Relaxed structures from a DFT study of an adlayer of atomic Al on Al-terminated γ-TiAl(110)

They can include metastable forms and reference structures, such as a clean host or a free molecule. Learned potentials proposed many of the starting structures, and made any amorphous part.

A slab (Al66Ti36), relaxed in rev-vdW-DF2 with the first 48 atoms held:
102
Lattice="12.1905 0 0 -4.0635 11.2331 0 0 0 25" pbc="T T F"
Al 0 1.404 6
Al 4.064 1.404 6
Al 8.127 1.404 6
Al 0 4.212 6
Al 4.064 4.212 6
Al 8.127 4.212 6
Al 0 7.021 6
Al 4.064 7.021 6
Al 8.127 7.021 6
Al 0 9.829 6
Al 4.064 9.829 6
Al 8.127 9.829 6
Ti 2.032 0 7.404
Ti 6.095 0 7.404
Ti 10.159 0 7.404
Ti 2.032 2.808 7.404
Ti 6.095 2.808 7.404
Ti 10.159 2.808 7.404
Ti -2.032 5.617 7.404
Ti 2.032 5.617 7.404
Ti 6.095 5.617 7.404
Ti -2.032 8.425 7.404
Ti 2.032 8.425 7.404
Ti 6.095 8.425 7.404
Al 0 1.404 8.808
Al 4.064 1.404 8.808
Al 8.127 1.404 8.808
Al 0 4.212 8.808
Al 4.064 4.212 8.808
Al 8.127 4.212 8.808
Al 0 7.021 8.808
Al 4.064 7.021 8.808
Al 8.127 7.021 8.808
Al 0 9.829 8.808
Al 4.064 9.829 8.808
Al 8.127 9.829 8.808
Ti 2.032 0 10.212
Ti 6.095 0 10.212
Ti 10.159 0 10.212
Ti 2.032 2.808 10.212
Ti 6.095 2.808 10.212
Ti 10.159 2.808 10.212
Ti -2.032 5.617 10.212
Ti 2.032 5.617 10.212
Ti 6.095 5.617 10.212
Ti -2.032 8.425 10.212
Ti 2.032 8.425 10.212
Ti 6.095 8.425 10.212
Al 0.001 1.412 11.595
Al 4.064 1.412 11.595
Al 8.127 1.412 11.595
Al 0 4.205 11.595
Al 4.063 4.205 11.595
Al 8.127 4.205 11.595
Al 0.001 7.029 11.595
Al 4.064 7.028 11.595
Al 8.127 7.029 11.595
Al 0 9.821 11.595
Al 4.063 9.821 11.595
Al 8.126 9.821 11.595
Ti 2.032 0 13.07
Ti 6.095 0 13.069
Ti 10.158 0 13.069
Ti 2.032 2.808 13.116
Ti 6.095 2.808 13.116
Ti 10.159 2.809 13.116
Ti -2.032 5.617 13.069
Ti 2.032 5.617 13.069
Ti 6.095 5.616 13.069
Ti -2.032 8.425 13.116
Ti 2.032 8.425 13.116
Ti 6.095 8.425 13.116
Al 0 1.382 14.248
Al 4.065 1.383 14.247
Al 8.128 1.382 14.248
Al -0.001 4.236 14.247
Al 4.063 4.235 14.247
Al 8.126 4.235 14.247
Al 0.001 6.999 14.247
Al 4.065 6.998 14.248
Al 8.127 6.998 14.248
Al -0.001 9.852 14.248
Al 4.063 9.851 14.247
Al 8.126 9.852 14.248
Al 2.033 1.286 15.895
Al 6.096 1.287 15.897
Al 10.16 1.288 15.898
Al 2.031 4.331 15.896
Al 6.094 4.331 15.896
Al 10.157 4.33 15.895
Al -2.03 6.904 15.895
Al 2.033 6.903 15.895
Al 6.096 6.903 15.898
Al -2.033 9.946 15.897
Al 2.031 9.946 15.896
Al 6.093 9.948 15.896
Al 0.001 2.809 16.68
Al 4.063 2.809 16.68
Al 8.126 2.809 16.681
Al 0 8.425 16.68
Al 4.063 8.425 16.68
Al 8.127 8.426 16.68

A slab (Al66Ti36), relaxed in rev-vdW-DF2 with the first 48 atoms held:
102
Lattice="12.1905 0 0 -4.0635 11.2331 0 0 0 25" pbc="T T F"
Al 0 1.404 6
Al 4.064 1.404 6
Al 8.127 1.404 6
Al 0 4.212 6
Al 4.064 4.212 6
Al 8.127 4.212 6
Al 0 7.021 6
Al 4.064 7.021 6
Al 8.127 7.021 6
Al 0 9.829 6
Al 4.064 9.829 6
Al 8.127 9.829 6
Ti 2.032 0 7.404
Ti 6.095 0 7.404
Ti 10.159 0 7.404
Ti 2.032 2.808 7.404
Ti 6.095 2.808 7.404
Ti 10.159 2.808 7.404
Ti -2.032 5.617 7.404
Ti 2.032 5.617 7.404
Ti 6.095 5.617 7.404
Ti -2.032 8.425 7.404
Ti 2.032 8.425 7.404
Ti 6.095 8.425 7.404
Al 0 1.404 8.808
Al 4.064 1.404 8.808
Al 8.127 1.404 8.808
Al 0 4.212 8.808
Al 4.064 4.212 8.808
Al 8.127 4.212 8.808
Al 0 7.021 8.808
Al 4.064 7.021 8.808
Al 8.127 7.021 8.808
Al 0 9.829 8.808
Al 4.064 9.829 8.808
Al 8.127 9.829 8.808
Ti 2.032 0 10.212
Ti 6.095 0 10.212
Ti 10.159 0 10.212
Ti 2.032 2.808 10.212
Ti 6.095 2.808 10.212
Ti 10.159 2.808 10.212
Ti -2.032 5.617 10.212
Ti 2.032 5.617 10.212
Ti 6.095 5.617 10.212
Ti -2.032 8.425 10.212
Ti 2.032 8.425 10.212
Ti 6.095 8.425 10.212
Al -0.007 1.405 11.609
Al 4.066 1.397 11.607
Al 8.132 1.395 11.621
Al -0.003 4.219 11.607
Al 4.071 4.212 11.609
Al 8.122 4.221 11.621
Al 0 7.019 11.613
Al 4.066 7.014 11.623
Al 8.125 7.023 11.623
Al 0 9.83 11.613
Al 4.066 9.827 11.623
Al 8.124 9.836 11.623
Ti 2.032 2.808 12.949
Ti 2.023 0.004 13.002
Ti 6.12 2.793 12.977
Ti 10.134 2.824 12.977
Ti 2.041 5.612 13.002
Ti 6.095 5.622 13.028
Ti 10.144 5.619 13.007
Ti -2.032 8.426 12.971
Ti 2.032 8.424 12.971
Ti 6.095 8.425 12.987
Ti 2.046 11.23 13.007
Ti 6.096 11.227 13.028
Al -0.016 1.429 14.359
Al 4.05 1.371 14.38
Al 0.014 4.245 14.379
Al 4.08 4.188 14.359
Al 0.008 7.031 14.389
Al 4.057 7.015 14.42
Al 8.118 7.042 14.445
Al -0.008 9.819 14.389
Al 4.073 9.808 14.445
Al 8.134 9.834 14.42
Al 8.166 1.377 14.473
Al 8.088 4.239 14.473
Al 2.032 2.808 15.732
Al 6.102 2.693 15.771
Al 10.153 2.922 15.771
Al -2.03 8.434 15.821
Al 2.03 8.415 15.821
Al 6.017 5.621 15.911
Al -2.04 5.697 15.85
Al 2.096 5.659 15.9
Al 6.095 8.425 15.861
Al -2.097 11.189 15.901
Al 2.041 11.151 15.85
Al 6.174 11.228 15.91
Al -0.04 1.623 17.206
Al 4.104 3.991 17.206
Al 4.087 1.316 17.293
Al -0.023 4.298 17.293
Al 0.007 7.049 17.277
Al -0.007 9.799 17.277

A slab (Al66Ti36), relaxed in rev-vdW-DF2 with the first 48 atoms held:
102
Lattice="12.1905 0 0 -4.0635 11.2331 0 0 0 25" pbc="T T F"
Al 0 1.404 6
Al 4.064 1.404 6
Al 8.127 1.404 6
Al 0 4.212 6
Al 4.064 4.212 6
Al 8.127 4.212 6
Al 0 7.021 6
Al 4.064 7.021 6
Al 8.127 7.021 6
Al 0 9.829 6
Al 4.064 9.829 6
Al 8.127 9.829 6
Ti 2.032 0 7.404
Ti 6.095 0 7.404
Ti 10.159 0 7.404
Ti 2.032 2.808 7.404
Ti 6.095 2.808 7.404
Ti 10.159 2.808 7.404
Ti -2.032 5.617 7.404
Ti 2.032 5.617 7.404
Ti 6.095 5.617 7.404
Ti -2.032 8.425 7.404
Ti 2.032 8.425 7.404
Ti 6.095 8.425 7.404
Al 0 1.404 8.808
Al 4.064 1.404 8.808
Al 8.127 1.404 8.808
Al 0 4.212 8.808
Al 4.064 4.212 8.808
Al 8.127 4.212 8.808
Al 0 7.021 8.808
Al 4.064 7.021 8.808
Al 8.127 7.021 8.808
Al 0 9.829 8.808
Al 4.064 9.829 8.808
Al 8.127 9.829 8.808
Ti 2.032 0 10.212
Ti 6.095 0 10.212
Ti 10.159 0 10.212
Ti 2.032 2.808 10.212
Ti 6.095 2.808 10.212
Ti 10.159 2.808 10.212
Ti -2.032 5.617 10.212
Ti 2.032 5.617 10.212
Ti 6.095 5.617 10.212
Ti -2.032 8.425 10.212
Ti 2.032 8.425 10.212
Ti 6.095 8.425 10.212
Al 0.001 1.412 11.572
Al 4.064 1.427 11.617
Al 8.12 1.407 11.609
Al 0.003 4.212 11.601
Al 4.07 4.218 11.616
Al 8.119 4.196 11.624
Al 0.005 7.031 11.595
Al 4.067 7.026 11.625
Al 8.124 7.016 11.594
Al 0.004 9.821 11.576
Al 4.059 9.828 11.61
Al 8.126 9.809 11.565
Ti 2.028 0.005 12.95
Ti 10.172 5.575 13.027
Ti 6.138 11.226 13.05
Ti 6.035 0.016 13.094
Ti 6.063 2.801 13.149
Ti 10.185 2.78 13.09
Ti 2.024 2.854 13.065
Ti 2.012 5.647 13.078
Ti 6.118 5.615 13.116
Ti -2.031 8.393 13.058
Ti 2.016 8.445 13.119
Ti 6.116 8.429 13.102
Al 0.07 1.372 14.231
Al 8.202 9.849 14.198
Al -0.086 9.857 14.219
Al 8.151 1.374 14.281
Al 0.011 4.189 14.303
Al 8.191 4.21 14.331
Al 4.045 4.259 14.292
Al -0.03 6.993 14.257
Al 4.065 7.015 14.312
Al 8.168 6.994 14.252
Al 4.07 9.864 14.283
Al 3.872 1.375 14.37
Al 6.04 1.289 15.803
Al -2.053 10.589 15.837
Al 10.263 1.25 15.886
Al 6.128 4.427 15.944
Al -2.025 6.46 15.9
Al 1.956 9.905 15.854
Al 6.186 9.863 15.861
Al 10.292 3.91 16.018
Al 1.998 4.556 15.958
Al 6.163 7.044 15.966
Al 1.967 7.14 16.004
Al 1.668 1.913 16.176
Al -0.417 8.508 16.541
Al 8.526 8.486 16.532
Al 4.08 2.892 16.69
Al 8.075 2.695 16.877
Al 4.084 8.527 16.924
Al 4.056 11.218 17.468

A slab (Al66Ti36), relaxed in rev-vdW-DF2 with the first 48 atoms held:
102
Lattice="12.1905 0 0 -4.0635 11.2331 0 0 0 25" pbc="T T F"
Al 0 1.404 6
Al 4.064 1.404 6
Al 8.127 1.404 6
Al 0 4.212 6
Al 4.064 4.212 6
Al 8.127 4.212 6
Al 0 7.021 6
Al 4.064 7.021 6
Al 8.127 7.021 6
Al 0 9.829 6
Al 4.064 9.829 6
Al 8.127 9.829 6
Ti 2.032 0 7.404
Ti 6.095 0 7.404
Ti 10.159 0 7.404
Ti 2.032 2.808 7.404
Ti 6.095 2.808 7.404
Ti 10.159 2.808 7.404
Ti -2.032 5.617 7.404
Ti 2.032 5.617 7.404
Ti 6.095 5.617 7.404
Ti -2.032 8.425 7.404
Ti 2.032 8.425 7.404
Ti 6.095 8.425 7.404
Al 0 1.404 8.808
Al 4.064 1.404 8.808
Al 8.127 1.404 8.808
Al 0 4.212 8.808
Al 4.064 4.212 8.808
Al 8.127 4.212 8.808
Al 0 7.021 8.808
Al 4.064 7.021 8.808
Al 8.127 7.021 8.808
Al 0 9.829 8.808
Al 4.064 9.829 8.808
Al 8.127 9.829 8.808
Ti 2.032 0 10.212
Ti 6.095 0 10.212
Ti 10.159 0 10.212
Ti 2.032 2.808 10.212
Ti 6.095 2.808 10.212
Ti 10.159 2.808 10.212
Ti -2.032 5.617 10.212
Ti 2.032 5.617 10.212
Ti 6.095 5.617 10.212
Ti -2.032 8.425 10.212
Ti 2.032 8.425 10.212
Ti 6.095 8.425 10.212
Al -0.003 1.423 11.569
Al 4.069 1.428 11.572
Al 8.126 1.404 11.614
Al -0.002 4.212 11.609
Al 4.07 4.225 11.613
Al 8.122 4.2 11.639
Al 0.002 7.021 11.608
Al 4.069 7.033 11.639
Al 8.12 7.008 11.613
Al 0.004 9.81 11.569
Al 4.064 9.829 11.614
Al 8.122 9.805 11.572
Ti 2.032 0 12.878
Ti 6.027 0.004 13.073
Ti 6.069 2.8 13.118
Ti 10.184 2.778 13.128
Ti 2.033 2.873 13.052
Ti 6.095 5.616 13.135
Ti 10.166 5.567 13.081
Ti 2.025 5.667 13.081
Ti -2.033 8.36 13.052
Ti 6.122 8.433 13.118
Ti 2.007 8.455 13.128
Ti 6.163 11.229 13.073
Al 0.157 1.352 14.209
Al 3.904 1.36 14.221
Al -0.157 9.88 14.209
Al 8.286 9.873 14.221
Al 8.12 1.369 14.29
Al 0.026 4.213 14.302
Al 4.031 4.22 14.294
Al -0.026 7.021 14.301
Al 8.159 7.013 14.294
Al 4.071 9.864 14.29
Al 8.147 4.217 14.359
Al 4.044 7.016 14.358
Al 2.032 -0.001 15.803
Al 10.291 1.245 15.822
Al 5.953 1.405 15.828
Al 6.238 9.826 15.829
Al 1.899 9.986 15.822
Al 2.033 4.696 15.946
Al -2.033 6.535 15.945
Al 6.014 4.281 16.017
Al 6.177 6.949 16.017
Al 10.285 3.972 16.079
Al 1.906 7.258 16.078
Al 0.568 2.513 16.525
Al 3.558 2.585 16.537
Al 8.633 8.645 16.536
Al -0.568 8.718 16.524
Al 8.085 2.694 16.904
Al 4.105 8.536 16.904
Al 4.063 11.232 17.284

A slab (Al69Ti36), relaxed in rev-vdW-DF2 with the first 48 atoms held:
105
Lattice="12.1905 0 0 -4.0635 11.2331 0 0 0 25" pbc="T T F"
Al 0 1.404 6
Al 4.064 1.404 6
Al 8.127 1.404 6
Al 0 4.212 6
Al 4.064 4.212 6
Al 8.127 4.212 6
Al 0 7.021 6
Al 4.064 7.021 6
Al 8.127 7.021 6
Al 0 9.829 6
Al 4.064 9.829 6
Al 8.127 9.829 6
Ti 2.032 0 7.404
Ti 6.095 0 7.404
Ti 10.159 0 7.404
Ti 2.032 2.808 7.404
Ti 6.095 2.808 7.404
Ti 10.159 2.808 7.404
Ti -2.032 5.617 7.404
Ti 2.032 5.617 7.404
Ti 6.095 5.617 7.404
Ti -2.032 8.425 7.404
Ti 2.032 8.425 7.404
Ti 6.095 8.425 7.404
Al 0 1.404 8.808
Al 4.064 1.404 8.808
Al 8.127 1.404 8.808
Al 0 4.212 8.808
Al 4.064 4.212 8.808
Al 8.127 4.212 8.808
Al 0 7.021 8.808
Al 4.064 7.021 8.808
Al 8.127 7.021 8.808
Al 0 9.829 8.808
Al 4.064 9.829 8.808
Al 8.127 9.829 8.808
Ti 2.032 0 10.212
Ti 6.095 0 10.212
Ti 10.159 0 10.212
Ti 2.032 2.808 10.212
Ti 6.095 2.808 10.212
Ti 10.159 2.808 10.212
Ti -2.032 5.617 10.212
Ti 2.032 5.617 10.212
Ti 6.095 5.617 10.212
Ti -2.032 8.425 10.212
Ti 2.032 8.425 10.212
Ti 6.095 8.425 10.212
Al -0.005 1.412 11.613
Al 4.071 1.403 11.618
Al 8.124 1.401 11.623
Al -0.004 4.216 11.613
Al 4.068 4.21 11.613
Al 8.127 4.213 11.62
Al -0.007 7.023 11.618
Al 4.068 7.014 11.613
Al 8.13 7.026 11.624
Al 0.001 9.829 11.624
Al 4.066 9.822 11.618
Al 8.124 9.836 11.619
Ti 2.032 0.022 12.983
Ti 10.133 0.017 13.009
Ti 2.034 2.814 12.995
Ti 6.107 2.808 13.005
Ti 10.143 2.816 13.009
Ti 2.031 5.613 12.996
Ti 6.11 5.611 13.01
Ti 10.147 5.619 13.002
Ti -2.053 8.439 13.027
Ti 2.032 8.404 12.985
Ti 6.12 8.41 13.011
Ti 2.053 11.221 13.026
Al -0.011 1.431 14.378
Al 4.083 1.411 14.387
Al 8.113 1.409 14.441
Al 0.001 4.227 14.395
Al 4.061 4.199 14.396
Al -0.021 7.016 14.387
Al 4.075 6.998 14.38
Al 8.143 7.018 14.439
Al 0 9.83 14.427
Al 4.087 9.788 14.389
Al 8.104 9.875 14.391
Al 8.128 4.214 14.467
Al 2.051 0.062 15.79
Al 2.037 2.839 15.844
Al 6.07 2.778 15.847
Al 10.177 2.87 15.837
Al -2.007 5.646 15.844
Al 2.027 5.592 15.845
Al 6.078 5.553 15.837
Al 2.008 8.366 15.792
Al 10.088 0.071 15.866
Al -2.08 8.435 15.897
Al 6.174 8.353 15.871
Al 2.076 11.226 15.895
Al 4.078 9.609 17.233
Al 8.115 10.052 17.237
Al 4.07 1.395 17.308
Al -0.025 1.513 17.306
Al 4.066 4.178 17.312
Al -0.002 4.26 17.311
Al 4.093 6.921 17.307
Al -0.014 7.046 17.307
Al -0.003 9.838 17.328

A slab (Al69Ti36), relaxed in rev-vdW-DF2 with the first 48 atoms held:
105
Lattice="12.1905 0 0 -4.0635 11.2331 0 0 0 25" pbc="T T F"
Al 0 1.404 6
Al 4.064 1.404 6
Al 8.127 1.404 6
Al 0 4.212 6
Al 4.064 4.212 6
Al 8.127 4.212 6
Al 0 7.021 6
Al 4.064 7.021 6
Al 8.127 7.021 6
Al 0 9.829 6
Al 4.064 9.829 6
Al 8.127 9.829 6
Ti 2.032 0 7.404
Ti 6.095 0 7.404
Ti 10.159 0 7.404
Ti 2.032 2.808 7.404
Ti 6.095 2.808 7.404
Ti 10.159 2.808 7.404
Ti -2.032 5.617 7.404
Ti 2.032 5.617 7.404
Ti 6.095 5.617 7.404
Ti -2.032 8.425 7.404
Ti 2.032 8.425 7.404
Ti 6.095 8.425 7.404
Al 0 1.404 8.808
Al 4.064 1.404 8.808
Al 8.127 1.404 8.808
Al 0 4.212 8.808
Al 4.064 4.212 8.808
Al 8.127 4.212 8.808
Al 0 7.021 8.808
Al 4.064 7.021 8.808
Al 8.127 7.021 8.808
Al 0 9.829 8.808
Al 4.064 9.829 8.808
Al 8.127 9.829 8.808
Ti 2.032 0 10.212
Ti 6.095 0 10.212
Ti 10.159 0 10.212
Ti 2.032 2.808 10.212
Ti 6.095 2.808 10.212
Ti 10.159 2.808 10.212
Ti -2.032 5.617 10.212
Ti 2.032 5.617 10.212
Ti 6.095 5.617 10.212
Ti -2.032 8.425 10.212
Ti 2.032 8.425 10.212
Ti 6.095 8.425 10.212
Al 0.01 1.414 11.62
Al 4.062 1.408 11.616
Al 8.121 1.415 11.63
Al 0.015 4.208 11.623
Al 4.057 4.209 11.637
Al 8.117 4.211 11.617
Al 0.01 7.02 11.61
Al 4.054 7.032 11.632
Al 8.125 7.018 11.602
Al 0 9.82 11.61
Al 4.065 9.826 11.604
Al 8.129 9.83 11.605
Ti 6.088 0 12.973
Ti 10.178 0.03 12.981
Ti 2.052 2.807 13.041
Ti 10.147 2.815 13.024
Ti -2.02 5.609 12.955
Ti 2.048 5.623 13.047
Ti 6.065 5.627 12.999
Ti -2.035 8.421 12.998
Ti 6.103 8.418 13
Ti -2.035 11.225 12.98
Ti 6.078 2.816 13.069
Ti 2.028 8.432 13.057
Al 8.156 6.983 14.345
Al 4.13 9.868 14.299
Al 0.009 1.394 14.401
Al 4.074 1.357 14.366
Al 8.113 1.403 14.421
Al -0.022 4.163 14.403
Al 8.133 4.21 14.364
Al -0.058 6.953 14.367
Al -0.02 9.789 14.401
Al 8.11 9.815 14.395
Al 4.076 4.165 14.491
Al 4.074 7.008 14.487
Al 6.156 5.458 15.782
Al 10.151 5.532 15.776
Al 1.864 8.029 15.845
Al -2.055 8.324 15.836
Al 6.249 8.258 15.816
Al 2.106 10.924 15.752
Al -2.062 11.095 15.812
Al 6.097 11.18 15.805
Al 2.079 2.623 15.927
Al 10.097 2.716 15.913
Al 1.978 5.313 15.864
Al 6.12 2.62 15.981
Al 4.015 9.109 16.97
Al 4.201 0.987 17.203
Al -0.046 1.298 17.314
Al -0.033 4.071 17.331
Al 8.125 4.242 17.256
Al -0.097 6.826 17.342
Al 8.173 6.942 17.325
Al 8.155 9.762 17.325
Al -0.062 9.587 17.366

A slab (Al69Ti36), relaxed in rev-vdW-DF2 with the first 48 atoms held:
105
Lattice="12.1905 0 0 -4.0635 11.2331 0 0 0 25" pbc="T T F"
Al 0 1.404 6
Al 4.064 1.404 6
Al 8.127 1.404 6
Al 0 4.212 6
Al 4.064 4.212 6
Al 8.127 4.212 6
Al 0 7.021 6
Al 4.064 7.021 6
Al 8.127 7.021 6
Al 0 9.829 6
Al 4.064 9.829 6
Al 8.127 9.829 6
Ti 2.032 0 7.404
Ti 6.095 0 7.404
Ti 10.159 0 7.404
Ti 2.032 2.808 7.404
Ti 6.095 2.808 7.404
Ti 10.159 2.808 7.404
Ti -2.032 5.617 7.404
Ti 2.032 5.617 7.404
Ti 6.095 5.617 7.404
Ti -2.032 8.425 7.404
Ti 2.032 8.425 7.404
Ti 6.095 8.425 7.404
Al 0 1.404 8.808
Al 4.064 1.404 8.808
Al 8.127 1.404 8.808
Al 0 4.212 8.808
Al 4.064 4.212 8.808
Al 8.127 4.212 8.808
Al 0 7.021 8.808
Al 4.064 7.021 8.808
Al 8.127 7.021 8.808
Al 0 9.829 8.808
Al 4.064 9.829 8.808
Al 8.127 9.829 8.808
Ti 2.032 0 10.212
Ti 6.095 0 10.212
Ti 10.159 0 10.212
Ti 2.032 2.808 10.212
Ti 6.095 2.808 10.212
Ti 10.159 2.808 10.212
Ti -2.032 5.617 10.212
Ti 2.032 5.617 10.212
Ti 6.095 5.617 10.212
Ti -2.032 8.425 10.212
Ti 2.032 8.425 10.212
Ti 6.095 8.425 10.212
Al -0.003 1.397 11.636
Al 4.06 1.395 11.619
Al 8.134 1.403 11.621
Al 0.006 4.214 11.615
Al 4.058 4.211 11.614
Al 8.125 4.215 11.613
Al 0.008 7.021 11.609
Al 4.062 7.017 11.62
Al 8.122 7.02 11.606
Al 0.005 9.833 11.619
Al 4.063 9.839 11.632
Al 8.123 9.831 11.618
Ti 6.109 0.003 13.042
Ti 2.021 2.791 13.01
Ti 6.088 2.805 12.956
Ti 10.176 2.82 13.006
Ti 2.054 5.625 13.007
Ti 6.075 5.621 13.047
Ti 10.152 5.627 12.99
Ti -2.021 8.417 12.97
Ti 2.035 8.429 13.007
Ti 6.083 8.422 12.981
Ti -2.035 11.225 13.036
Ti 6.089 11.231 13.059
Al -0.024 1.381 14.441
Al 4.067 1.379 14.391
Al 8.145 1.428 14.37
Al 0.033 4.249 14.383
Al 4.039 4.178 14.395
Al 8.118 4.22 14.404
Al 0.01 7.036 14.374
Al 4.054 7.028 14.431
Al 8.129 7.027 14.365
Al -0.006 9.836 14.415
Al 8.125 9.806 14.372
Al 4.077 9.842 14.469
Al 6.102 2.757 15.735
Al 10.207 2.868 15.827
Al -2.051 5.695 15.8
Al 6.109 8.347 15.769
Al -2.017 8.447 15.793
Al 2.009 8.468 15.83
Al 1.967 2.744 15.863
Al 6.038 5.582 15.911
Al 2.098 5.686 15.874
Al -2.075 11.215 15.909
Al 2.091 11.197 15.934
Al 6.093 11.227 15.974
Al 8.159 1.57 17.234
Al 0.005 4.409 17.233
Al 8.078 9.664 17.248
Al 4.046 1.339 17.308
Al 4.085 4.006 17.26
Al 8.117 4.254 17.31
Al 8.122 6.991 17.294
Al 0.003 7.102 17.309
Al 0.014 9.828 17.295

A slab (Al69Ti36), relaxed in rev-vdW-DF2 with the first 48 atoms held:
105
Lattice="12.1905 0 0 -4.0635 11.2331 0 0 0 25" pbc="T T F"
Al 0 1.404 6
Al 4.064 1.404 6
Al 8.127 1.404 6
Al 0 4.212 6
Al 4.064 4.212 6
Al 8.127 4.212 6
Al 0 7.021 6
Al 4.064 7.021 6
Al 8.127 7.021 6
Al 0 9.829 6
Al 4.064 9.829 6
Al 8.127 9.829 6
Ti 2.032 0 7.404
Ti 6.095 0 7.404
Ti 10.159 0 7.404
Ti 2.032 2.808 7.404
Ti 6.095 2.808 7.404
Ti 10.159 2.808 7.404
Ti -2.032 5.617 7.404
Ti 2.032 5.617 7.404
Ti 6.095 5.617 7.404
Ti -2.032 8.425 7.404
Ti 2.032 8.425 7.404
Ti 6.095 8.425 7.404
Al 0 1.404 8.808
Al 4.064 1.404 8.808
Al 8.127 1.404 8.808
Al 0 4.212 8.808
Al 4.064 4.212 8.808
Al 8.127 4.212 8.808
Al 0 7.021 8.808
Al 4.064 7.021 8.808
Al 8.127 7.021 8.808
Al 0 9.829 8.808
Al 4.064 9.829 8.808
Al 8.127 9.829 8.808
Ti 2.032 0 10.212
Ti 6.095 0 10.212
Ti 10.159 0 10.212
Ti 2.032 2.808 10.212
Ti 6.095 2.808 10.212
Ti 10.159 2.808 10.212
Ti -2.032 5.617 10.212
Ti 2.032 5.617 10.212
Ti 6.095 5.617 10.212
Ti -2.032 8.425 10.212
Ti 2.032 8.425 10.212
Ti 6.095 8.425 10.212
Al 0.009 1.42 11.601
Al 4.068 1.401 11.631
Al 8.115 1.394 11.623
Al 0.013 4.209 11.605
Al 4.068 4.186 11.629
Al 8.109 4.207 11.614
Al 0.012 7.03 11.599
Al 4.062 7.025 11.622
Al 8.116 7.011 11.608
Al 0 9.829 11.633
Al 4.063 9.827 11.614
Al 8.121 9.823 11.601
Ti 10.188 0.015 12.967
Ti 10.152 2.821 12.968
Ti 2.059 5.6 13.005
Ti 6.075 5.601 13.034
Ti 10.159 5.609 12.97
Ti -2.058 8.407 13.007
Ti 6.111 8.405 13.012
Ti -2.081 11.229 13.009
Ti 2.038 2.796 13.1
Ti 6.121 2.773 13.097
Ti 2.019 8.453 13.098
Ti 2.05 11.207 13.136
Al 4.03 1.347 14.305
Al -0.021 4.241 14.333
Al 0.003 6.958 14.264
Al 4.206 9.871 14.343
Al -0.04 1.447 14.366
Al 8.223 1.479 14.394
Al 4.07 4.259 14.358
Al 8.171 4.278 14.369
Al 4.034 7.049 14.37
Al 8.145 7.062 14.38
Al -0.161 9.83 14.369
Al 8.107 9.87 14.389
Al 10.181 0.164 15.743
Al 2.026 9.557 15.713
Al 10.205 3.051 15.802
Al 1.997 5.384 15.831
Al -1.99 5.874 15.785
Al 6.092 6.077 15.847
Al 1.95 0.434 15.856
Al -2.101 8.744 15.891
Al 6.111 8.694 15.924
Al 6.163 0.889 15.976
Al 6.13 3.473 15.956
Al 3.482 2.768 16.505
Al 0.776 3.015 16.67
Al 0.405 7.731 16.751
Al 3.423 7.629 17.022
Al 8.285 4.484 17.331
Al 8.125 10.034 17.309
Al 4.127 10.239 17.346
Al 8.158 7.233 17.352
Al 8.563 1.677 17.506
Al 11.359 1.321 17.881

A slab (Al72Ti36), relaxed in rev-vdW-DF2 with the first 48 atoms held:
108
Lattice="12.1905 0 0 -4.0635 11.2331 0 0 0 25" pbc="T T F"
Al 0 1.404 6
Al 4.064 1.404 6
Al 8.127 1.404 6
Al 0 4.212 6
Al 4.064 4.212 6
Al 8.127 4.212 6
Al 0 7.021 6
Al 4.064 7.021 6
Al 8.127 7.021 6
Al 0 9.829 6
Al 4.064 9.829 6
Al 8.127 9.829 6
Ti 2.032 0 7.404
Ti 6.095 0 7.404
Ti 10.159 0 7.404
Ti 2.032 2.808 7.404
Ti 6.095 2.808 7.404
Ti 10.159 2.808 7.404
Ti -2.032 5.617 7.404
Ti 2.032 5.617 7.404
Ti 6.095 5.617 7.404
Ti -2.032 8.425 7.404
Ti 2.032 8.425 7.404
Ti 6.095 8.425 7.404
Al 0 1.404 8.808
Al 4.064 1.404 8.808
Al 8.127 1.404 8.808
Al 0 4.212 8.808
Al 4.064 4.212 8.808
Al 8.127 4.212 8.808
Al 0 7.021 8.808
Al 4.064 7.021 8.808
Al 8.127 7.021 8.808
Al 0 9.829 8.808
Al 4.064 9.829 8.808
Al 8.127 9.829 8.808
Ti 2.032 0 10.212
Ti 6.095 0 10.212
Ti 10.159 0 10.212
Ti 2.032 2.808 10.212
Ti 6.095 2.808 10.212
Ti 10.159 2.808 10.212
Ti -2.032 5.617 10.212
Ti 2.032 5.617 10.212
Ti 6.095 5.617 10.212
Ti -2.032 8.425 10.212
Ti 2.032 8.425 10.212
Ti 6.095 8.425 10.212
Al 0 1.404 11.621
Al 4.064 1.404 11.621
Al 8.127 1.404 11.62
Al 0 4.213 11.621
Al 4.063 4.213 11.621
Al 8.127 4.213 11.62
Al 0 7.021 11.621
Al 4.064 7.021 11.621
Al 8.127 7.021 11.62
Al 0 9.829 11.621
Al 4.064 9.829 11.62
Al 8.127 9.829 11.621
Ti 2.032 0 13.009
Ti 6.095 0 13.009
Ti 10.159 0 13.009
Ti 2.032 2.808 13.009
Ti 6.095 2.808 13.009
Ti 10.159 2.808 13.009
Ti -2.032 5.617 13.009
Ti 2.032 5.617 13.009
Ti 6.095 5.617 13.009
Ti -2.032 8.425 13.009
Ti 2.032 8.425 13.009
Ti 6.095 8.425 13.009
Al 0 1.404 14.415
Al 4.064 1.404 14.415
Al 8.127 1.403 14.415
Al 0 4.212 14.415
Al 4.064 4.212 14.415
Al 8.127 4.212 14.415
Al 0 7.02 14.415
Al 4.064 7.02 14.415
Al 8.127 7.02 14.415
Al 0 9.828 14.415
Al 4.064 9.828 14.415
Al 8.127 9.829 14.415
Al 2.032 2.805 15.857
Al 6.096 2.805 15.856
Al 10.158 2.805 15.856
Al 2.032 5.613 15.857
Al 6.096 5.614 15.856
Al 10.159 5.613 15.856
Al -2.031 8.422 15.856
Al 2.031 8.421 15.856
Al 6.096 8.422 15.857
Al -2.031 11.23 15.856
Al 2.032 11.23 15.856
Al 6.095 11.23 15.857
Al 0 1.398 17.322
Al 4.065 1.398 17.323
Al 8.126 1.398 17.322
Al -0.001 4.207 17.322
Al 4.064 4.207 17.322
Al 8.127 4.207 17.323
Al 0 7.015 17.322
Al 4.064 7.015 17.322
Al 8.128 7.015 17.322
Al 0 9.823 17.323
Al 4.062 9.823 17.322
Al 8.128 9.823 17.322
